Relaxed crystal structures

LaNi4RhH6 (P3m1), relaxed in r2SCAN:
{"group": "P3m1", "cell": {"a": 5.378, "c": 4.335}, "sites": [["La", "1a", 0, 0, 0], ["Ni", "1b", "1/3", "2/3", 0.1313], ["Ni", "3d", 0.4844, 0.5156, 0.6137], ["Rh", "1c", "2/3", "1/3", 0.1595], ["H", "3d", 0.4983, 0.5017, -0.0153], ["H", "3d", 0.8121, 0.1879, 0.4726]]}

Ni3H (P6322), relaxed in r2SCAN:
{"group": "P6_322", "cell": {"a": 4.326, "c": 4.161}, "sites": [["Ni", "6g", 0.3273, 0, 0], ["H", "2c", "1/3", "2/3", 0.25]]}

NiRh (P-6m2), relaxed in r2SCAN:
{"group": "P-6m2", "cell": {"a": 2.641, "c": 4.14}, "sites": [["Ni", "1a", 0, 0, 0], ["Rh", "1d", "1/3", "2/3", 0.5]]}

LaNi3Rh2 (P6/mmm), relaxed in r2SCAN:
{"group": "P6/mmm", "cell": {"a": 5.045, "c": 4.206}, "sites": [["La", "1a", 0, 0, 0], ["Rh", "2c", "1/3", "2/3", 0], ["Ni", "3g", 0.5, 0, 0.5]]}

La2Ni15Rh2 (R-3m), relaxed in r2SCAN:
{"group": "R-3m", "cell": {"a": 8.419, "c": 12.193}, "sites": [["La", "6c", 0, 0, 0.3431], ["Rh", "6c", 0, 0, 0.1035], ["Ni", "9d", 0.5, 0, 0.5], ["Ni", "18f", 0.2884, 0, 0], ["Ni", "18h", 0.5005, 0.4995, 0.1569]]}

NiRhH (P3m1), relaxed in r2SCAN:
{"group": "P3m1", "cell": {"a": 2.711, "c": 4.241}, "sites": [["H", "1a", 0, 0, 0], ["Ni", "1b", "1/3", "2/3", 0.2334], ["Rh", "1c", "2/3", "1/3", 0.7147]]}

LaNi8 (R3m), relaxed in r2SCAN:
{"group": "R3m", "cell": {"a": 8.391, "c": 11.797}, "sites": [["La", "3a", 0, 0, 0.338], ["La", "3a", 0, 0, 0.6727], ["Ni", "3a", 0, 0, 0.0698], ["Ni", "9b", 0.5058, 0.4942, 0.4962], ["Ni", "18c", 0.2877, -0.0005, -0.0049], ["Ni", "9b", 0.5008, 0.4992, 0.153], ["Ni", "9b", 0.4982, 0.5018, 0.8414]]}

LaNi8 (C2/m), relaxed in r2SCAN:
{"group": "C2/m", "cell": {"a": 9.348, "b": 8.228, "c": 6.194, "beta": 97.31}, "sites": [["La", "4i", 0.3405, 0, 0.6593], ["Ni", "4i", 0.1008, 0, 0.9095], ["Ni", "4e", 0.25, 0.25, 0], ["Ni", "4g", 0, 0.2849, 0], ["Ni", "8j", 0.1342, 0.1396, 0.2897], ["Ni", "4i", 0.6588, 0, 0.8411], ["Ni", "8j", 0.4038, 0.259, 0.347]]}
